Relaxed structures from a DFT study of the aqueous cleavage of the Si-O bond of Si(OH)3-OSiH3 (a cluster model of SiO2) by HF2⁻ with NH4⁺; 3 further explicit waters, its parts already together

They can include metastable forms and fragments. Learned potentials proposed many of the starting structures.

The reactants' complex (2 F, 17 H, 1 N, 7 O and 2 Si atoms, singlet), relaxed in B3LYP-D4 in a continuum of water:
29
pbc="F F F"
O -0.662 0.099 -1.08
Si -0.774 -1.12 0.009
O 0.581 -1.177 0.935
O -2.129 -0.913 0.891
O -0.901 -2.561 -0.721
Si -0.429 -3.543 -1.957
F 1.485 2.584 0.704
F 0.907 1.041 2.31
N -1.29 2.682 -0.029
O -1.755 1.316 2.44
O 2.919 -1.355 -0.598
O 1.785 1.004 -1.573
H 0.256 0.407 -1.344
H 0.767 -0.378 1.496
H -2.131 -0.135 1.502
H -0.94 -4.904 -1.676
H 1.052 -3.565 -2.044
H -0.991 -3.046 -3.235
H 1.233 1.867 1.472
H -0.316 2.994 0.117
H -1.69 2.431 0.896
H -1.258 1.817 -0.604
H -1.844 3.413 -0.484
H -2.169 1.459 3.305
H -0.783 1.257 2.6
H 2.143 -1.418 0.002
H 2.802 -2.084 -1.227
H 2.317 0.219 -1.304
H 1.818 1.608 -0.802

The products' complex (2 F, 17 H, 1 N, 7 O and 2 Si atoms, singlet), relaxed in B3LYP-D4 in a continuum of water:
29
pbc="F F F"
O -1.282 2.423 -0.777
Si 0.2 2.663 -0.162
O 1.422 2.584 -1.217
O 0.505 1.701 1.116
O -1.793 -0.138 -1.209
Si -1.071 -1.067 -2.371
F 0.175 4.205 0.309
F -2.29 -1.136 1.029
N -0.072 -2.556 1.323
O 1.936 -0.618 0.8
O -1.459 0.774 2.564
O 2.518 0.212 -1.762
H -1.532 1.477 -0.974
H 1.84 1.707 -1.452
H -0.267 1.392 1.691
H -2.066 -1.924 -3.066
H -0.032 -1.943 -1.771
H -0.456 -0.139 -3.346
H 2.42 -0.204 -0.871
H 0.011 -2.956 2.263
H -0.029 -3.316 0.636
H -2.026 -0.554 -0.307
H -0.992 -2.038 1.229
H 2.695 -0.646 1.402
H 1.478 0.238 0.989
H -1.847 0.048 1.997
H -2.174 1.416 2.691
H 3.474 0.286 -1.905
H 0.715 -1.89 1.154

An intermediate (2 F, 17 H, 1 N, 7 O and 2 Si atoms, singlet), relaxed in B3LYP-D4 in a continuum of water:
29
pbc="F F F"
O -0.77 -0.966 -1.143
Si -1.333 -1.226 0.438
O -0.995 -2.686 1.184
O -2.274 -0.031 1.181
O 0.117 -0.448 1.073
Si 0.353 0.417 2.452
F -2.769 -1.943 -0.206
F 2.911 1.467 -0.735
N 0.165 1.668 -1.491
O 1.508 -2.186 -2.177
O 2.511 -0.793 -0.094
O -1.924 2.56 0.22
H -1.425 -1.227 -1.809
H -0.163 -2.683 1.678
H -3.227 -0.184 1.1
H 1.817 0.454 2.696
H -0.305 -0.226 3.619
H -0.131 1.813 2.34
H 1.62 -0.739 0.35
H 0.075 2.047 -2.439
H -0.099 0.659 -1.484
H 1.145 1.767 -1.173
H -0.496 2.161 -0.851
H 0.654 -1.79 -1.885
H 1.672 -1.815 -3.057
H 2.766 0.459 -0.458
H 2.326 -1.325 -0.911
H -1.656 3.123 0.962
H -2.072 1.672 0.622

An intermediate (2 F, 17 H, 1 N, 7 O and 2 Si atoms, singlet), relaxed in B3LYP-D4 in a continuum of water:
29
pbc="F F F"
O 2.637 1.039 -1.296
Si 1.242 0.169 -1.039
O 1.143 -0.911 0.215
O -0.149 0.498 -1.911
O 0.791 1.614 0.137
Si 1.79 2.884 0.601
F 1.657 -1.053 -2.124
F -1.258 1.461 1.322
N -2.012 -1.638 -1.433
O 0.222 -0.282 2.718
O -0.064 -3.323 -0.205
O -3.155 -0.305 0.763
H 3.269 0.639 -1.91
H 0.886 -0.609 1.12
H -0.64 1.284 -1.634
H 3.028 2.382 1.232
H 0.998 3.634 1.605
H 2.091 3.768 -0.543
H -2.452 0.357 0.984
H -1.389 -2.396 -1.079
H -2.666 -2.006 -2.129
H -0.181 1.551 0.66
H -2.529 -1.217 -0.624
H -0.402 0.406 2.39
H 0.84 0.193 3.294
H 0.483 -3.876 -0.782
H 0.473 -2.507 -0.045
H -3.236 -0.858 1.555
H -1.417 -0.895 -1.844
